Relaxed structures: amorphous Co66Si19B15

A learned potential made each cell by melting and quenching, and DFT then relaxed it at 0 K.

A cell of the glass, with its volume free (B15Co65Si19), relaxed in r2SCAN:
99
Lattice="9.9884 0 0 0 9.9884 0 0 0 9.9884" pbc="T T T"
Co 9.833 3.93 0.073
B 4.096 5.705 0.123
Co 3.407 2.722 0.278
Si 0.604 9.875 0.338
Si 6.292 5.635 0.388
Co 5.069 7.475 0.368
Si 3.134 8.805 0.65
Si 9.09 7.923 0.871
Co 8.452 5.749 1.034
Co 7.233 3.617 1.091
Si 0.834 5.913 1.25
Co 9.613 1.89 1.38
Co 2.351 0.832 1.604
Co 7.1 1.059 1.6
Si 1.657 3.227 1.636
Co 3.001 6.663 1.553
Co 6.836 8.635 1.578
Si 5.291 2.515 1.679
Co 4.767 0.155 1.754
Co 1.052 8.274 1.949
Co 4.356 4.73 1.954
B 4.654 7.945 2.213
Co 9.043 9.749 2.317
Co 9.587 4.079 2.502
Co 6.312 6.471 2.565
B 7.731 4.861 2.673
Co 3.525 2.666 3.056
Co 9.452 6.397 3.142
Co 3.049 8.791 3.116
Co 7.964 2.492 3.184
Co 2.035 4.896 3.183
Si 1.09 0.223 3.346
Co 6.097 3.813 3.411
B 7.526 0.467 3.491
Si 7.881 8.27 3.602
Co 5.72 1.397 3.799
Co 1.056 2.442 3.783
Co 4.027 6.692 3.809
Co 5.458 8.888 3.792
Si 1.714 7.017 3.912
B 5.588 5.506 4.184
Co 3.498 0.684 4.279
Co 0.11 8.471 4.386
Co 9.202 0.913 4.648
B 9.222 2.914 4.584
Co 3.969 4.351 4.584
Si 0.378 4.66 4.72
Co 8.087 4.672 4.653
Co 6.594 7 4.955
Co 7.134 9.731 5.341
B 5.211 0.279 5.434
Co 7.197 2.329 5.441
Si 8.877 6.795 5.4
Si 2.469 2.934 5.485
Co 1.527 0.523 5.625
Co 2.208 5.56 5.732
Co 2.716 8.207 5.726
Co 5.9 4.428 5.905
Co 4.599 2.241 6.034
Si 4.455 6.261 6.027
Co 0.253 2.647 6.323
Co 5.25 8.379 6.344
Si 9.412 9.233 6.328
B 7.687 4.293 6.717
Si 3.567 0.161 6.788
Co 9.464 5.098 6.803
Co 0.737 7.388 6.849
Co 7.078 6.345 7.069
B 0.37 0.869 7.15
Co 8.281 1.076 7.291
Co 3.804 4.218 7.269
Co 5.843 0.613 7.438
Co 7.424 8.787 7.478
Co 6.541 2.919 7.634
B 8.839 7.06 7.616
Co 2.455 2.132 7.716
B 8.797 3.241 7.692
Si 1.358 4.248 7.659
Si 2.64 6.466 7.836
B 4.547 2.359 8.137
Co 1.713 9.717 8.125
Co 4.986 6.09 8.264
B 5.827 7.879 8.279
Co 3.84 8.387 8.319
Co 9.59 8.666 8.589
Co 0.185 1.741 8.823
Co 7.783 4.727 8.805
Co 9.873 6.095 9.011
Co 3.824 0.584 9.233
Co 7.511 7.317 9.329
B 1.598 3.075 9.434
Co 5.142 3.997 9.376
Si 8.076 2.345 9.455
Co 1.576 7.586 9.534
Co 5.956 9.45 9.511
B 1.994 1.326 9.638
Co 2.302 4.97 9.641
Co 5.869 1.745 9.652
Co 8.214 0.063 9.803

A cell of the glass, with its volume free (B15Co67Si19), relaxed in r2SCAN:
101
Lattice="10.0591 0 0 0 10.0591 0 0 0 10.0591" pbc="T T T"
Si 3.23 4.236 0.06
B 0.324 9.335 0.233
Co 7.218 5.004 0.373
Co 8.301 9.265 0.485
Co 2.153 0.108 0.633
Co 9.347 3.597 0.587
Co 5.315 3.682 0.582
Si 6.006 8.73 0.589
Co 1.195 7.628 0.771
Si 0.158 1.392 0.947
Si 5.036 6.175 0.928
Co 3.831 1.982 1.037
Co 3.762 8.093 1.096
Si 7.326 2.88 1.279
Co 6.107 0.825 1.464
B 4.039 0.067 1.672
Co 7.045 7.058 1.724
Si 1.42 3.659 1.788
Si 2.525 6.107 1.767
Si 9.267 7.628 1.933
Co 0.151 5.498 2.169
Co 0.28 9.565 2.242
Co 8.448 1.042 2.329
B 5.269 2.934 2.455
Co 2.063 1.608 2.586
Co 3.448 4.076 2.732
Si 8.107 4.843 2.651
Co 5.85 4.95 2.689
Co 9.564 3.038 2.887
Co 5.223 8.919 2.896
Co 2.578 9.223 2.885
Co 7.658 8.998 3.007
B 6.569 0.546 3.438
Co 4.563 1.266 3.402
Co 1.048 7.288 3.435
Co 7.048 2.57 3.482
Co 3.919 6.713 3.535
B 1.793 5.26 3.692
Co 8.475 6.783 3.877
Si 6.213 7.125 4.018
Co 0.332 0.978 4.137
Co 1.479 3.269 4.294
Si 9.492 8.902 4.35
B 3.374 2.729 4.497
Co 5.142 3.461 4.468
Co 9.799 5.035 4.61
B 5.147 5.425 4.703
Si 3.846 8.838 4.72
Co 7.196 4.812 4.845
Co 8.02 0.609 4.935
Co 2.619 0.927 4.91
Co 9.115 2.717 5.089
Co 5.755 10.012 5.147
Co 3.221 4.814 5.202
Si 2.318 6.868 5.208
Co 1.491 9.071 5.416
Co 7.585 8.17 5.643
Co 10.029 7.239 5.821
Si 6.779 2.522 5.885
B 8.295 6.086 6.005
Co 4.598 1.677 6.121
Si 0.763 4.019 6.34
Co 0.805 1.379 6.442
Co 2.684 2.839 6.527
Co 6.07 6.401 6.458
Co 5.12 4.184 6.708
Co 9.332 9.517 6.727
Co 8.466 4.115 6.807
Si 5.684 8.609 6.861
Co 3.574 9.328 6.936
Si 3.911 6.241 7.188
Co 8.673 1.708 7.261
B 8.653 7.341 7.269
Co 1.959 7.373 7.33
B 1.31 9.42 7.383
Co 6.663 0.637 7.478
Co 10.016 5.77 7.701
B 4.603 0.854 7.857
Co 2.332 4.696 7.92
Co 2.553 1.007 8.147
Co 7.535 5.861 8.156
Co 7.367 8.338 8.346
Co 0.081 3.18 8.367
Co 6.952 3.391 8.409
Co 4.18 2.847 8.495
Co 9.955 8.227 8.637
B 8.442 9.941 8.556
Co 0.306 0.618 8.785
Co 5.236 5.265 8.828
Co 4.982 7.703 8.794
B 8.817 4.619 8.989
B 1.144 6.726 9.007
Si 2.612 8.642 9.084
Si 5.887 1.668 9.448
Co 3.054 6.402 9.536
Co 4.407 10.05 9.599
Co 8.186 1.56 9.675
B 6.753 6.904 9.692
Co 1.78 2.5 9.826
Co 0.996 5.023 9.951
Co 9.065 6.443 10.027

A cell of the glass, with its volume free (B15Co65Si19), relaxed in r2SCAN:
99
Lattice="9.9914 0 0 0 9.9914 0 0 0 9.9914" pbc="T T T"
Co 8.181 8.517 0.018
Co 2.408 0.242 0.119
Co 3.687 6.672 0.245
Co 1.137 7.756 0.254
Co 9 3.827 0.391
Co 3.036 4.402 0.419
Si 0.878 5.053 0.385
Co 0.17 0.162 0.666
Co 7.907 1.381 0.685
Co 1.305 2.675 0.76
Co 5.398 8.627 0.769
Co 9.082 6.381 0.927
B 3.188 8.503 0.86
Si 5.722 1.698 1.113
B 7.512 5.108 1.074
Co 3.477 2.077 1.28
Co 5.954 6.328 1.584
B 9.643 8.413 1.59
Co 5.118 3.835 1.741
B 3.957 5.531 1.969
Co 1.996 6.202 2.002
Co 4.012 9.986 2.09
Si 9.591 2.333 2.158
Co 1.695 8.85 2.226
Co 7.592 3.609 2.4
Co 7.79 8.051 2.39
Si 8.71 0.116 2.529
Co 0.092 4.539 2.529
Co 6.471 0.243 2.618
Co 3.952 7.57 2.684
B 5.84 8.304 2.686
Co 2.746 3.837 2.853
Si 8.048 5.809 3.035
Co 0.045 7.067 3.029
Co 1.994 1.417 3.269
Co 4.658 1.863 3.415
B 5.936 3.442 3.547
B 3.171 5.876 3.604
Co 5.003 5.203 3.703
B 1.472 5.224 3.815
B 8.949 3.517 4.038
Si 2.869 9.281 4.107
Co 9.525 1.461 4.201
Co 6.44 6.99 4.17
Co 0.432 9.218 4.213
Co 7.266 2.113 4.342
Co 5.128 9.172 4.322
Co 1.859 7.092 4.49
B 3.024 2.773 4.683
Co 1.007 3.34 4.684
Co 7.721 9.65 4.722
Co 7.202 4.519 4.76
Co 9.65 5.436 4.832
Co 8.685 7.554 4.9
Co 3.013 4.8 5.249
Co 4.176 7.193 5.203
Co 3.567 0.994 5.436
Co 5.013 3.198 5.437
Si 5.778 0.852 5.54
Co 1.222 0.917 5.733
Si 5.401 5.447 5.933
Si 6.421 8.079 6.125
Co 8.986 3.631 6.221
Co 2.215 8.782 6.2
B 0.032 9.156 6.168
Co 8.944 0.987 6.473
Co 0.405 7.141 6.522
Si 7.016 2.551 6.55
Si 1.142 4.886 6.575
B 0.45 2.474 6.712
Co 2.448 2.782 6.735
Co 7.754 6.132 6.681
Si 2.908 6.743 6.917
Co 4.635 9.195 6.909
Co 8.389 8.584 7.205
Co 4.764 1.977 7.519
Co 6.773 0.495 7.608
Si 2.816 0.465 7.661
Co 6.222 4.288 7.688
Co 3.543 4.619 7.837
Co 5.134 6.74 7.767
Co 0.784 8.926 8.188
Si 8.52 4.626 8.251
Co 0.878 1.4 8.393
Co 8.319 2.411 8.416
Co 0.638 3.734 8.427
Co 1.59 6.163 8.578
Si 9.348 7.026 8.609
Si 6.182 8.62 8.62
Si 8.863 0.241 8.732
Co 3.227 8.381 8.704
B 6.372 1.842 8.984
Si 2.954 2.556 9.007
Co 4.692 0.535 9.344
Co 7.252 6.118 9.32
Si 5.083 4.958 9.542
B 5.555 7.013 9.731
B 9.674 1.987 9.881
Co 6.733 3.537 9.959

A cell of the glass, with its volume free (B15Co67Si19), relaxed in r2SCAN:
101
Lattice="10.0552 0 0 0 10.0552 0 0 0 10.0552" pbc="T T T"
Si 1.241 0.618 0.007
Co 7.197 0.812 0.204
Co 4.334 3.582 0.245
B 8.361 5.061 0.178
Si 5.001 1.377 0.344
Co 9.515 6.737 0.326
Co 1.907 6.136 0.364
Co 5.406 9.012 0.575
Si 9.451 9.153 0.646
Co 6.54 4.494 0.748
Co 9.418 1.426 0.851
Co 0.05 4.058 0.884
Co 7.014 6.885 1.042
Co 3.256 0.171 1.103
Co 4.548 5.966 1.08
Si 8.056 3.058 1.564
B 0.917 7.742 1.639
Co 1.706 2.164 1.757
B 4.786 4.159 2.032
Co 2.972 8.06 1.971
Si 7.205 9.061 2.017
Co 2.699 4.461 2.115
Co 0.963 9.769 2.226
Co 4.156 2.288 2.427
Co 8.409 5.253 2.38
Si 0.688 5.798 2.398
Co 9.114 7.867 2.576
Co 5.181 0.007 2.845
Co 7.468 1.212 2.773
Co 5.312 7.7 2.763
Si 9.801 1.684 2.923
Si 6.076 5.624 2.9
Co 6.371 3.397 2.982
Si 2.922 0.375 3.308
Si 3.407 6.399 3.432
B 2.557 2.991 3.5
Co 0.594 3.783 3.513
B 5.527 1.721 3.692
Co 1.296 7.662 3.66
Co 4.209 4.318 4.055
Co 7.351 7.124 4.138
Si 9.893 9.479 4.239
Si 8.438 3.844 4.324
Co 7.505 9.503 4.31
Co 9.539 6.052 4.411
Co 3.648 8.594 4.407
Co 1.379 1.546 4.47
B 5.679 8.465 4.593
Co 3.789 2.137 4.944
Co 9.017 1.789 4.964
Co 6.533 4.724 4.972
Co 1.802 5.609 4.955
Co 6.745 2.173 5.075
B 2.011 3.557 5.146
Co 5.058 6.599 5.126
Co 5.411 0.202 5.434
Si 2.749 0.248 5.801
B 3.126 6.997 5.785
Co 8.945 8.134 5.916
Co 1.508 8.253 5.947
Co 0.138 4.054 5.989
Si 8.003 5.916 6.146
Co 0.217 0.193 6.341
Si 5.294 3.402 6.301
Co 3.581 4.952 6.35
Co 7.814 0.369 6.484
Co 6.554 8.037 6.488
Co 0.241 6.338 6.737
Co 1.913 2.343 6.822
Co 4.111 8.642 6.77
B 6.23 1.547 6.94
Co 7.692 3.559 6.909
B 4.379 6.658 7.102
Si 9.534 2.222 7.219
Co 4.238 1.294 7.307
Co 6 5.434 7.339
B 8.077 8.834 7.671
Co 1.665 4.759 7.871
Co 2.348 7.235 7.91
Co 1.808 9.987 7.927
Si 3.651 3.438 8.04
B 7.466 1.498 8.214
Co 10.006 8.28 8.185
Co 6.093 9.868 8.202
Co 7.994 6.715 8.274
Co 9.447 4.801 8.496
Co 5.936 2.801 8.62
Co 9.134 0.448 8.672
Co 5.526 7.484 8.687
B 7.24 4.645 8.818
Co 3.867 5.567 8.789
B 0.655 6.446 8.79
Co 3.827 9.589 8.889
Co 0.647 2.57 9.051
Co 2.959 1.765 9.293
Co 8.262 2.936 9.356
B 5.752 5.499 9.373
Co 7.626 8.6 9.629
Si 3.612 7.607 9.912
Si 2.177 3.918 10.008
Co 1.53 8.483 9.956
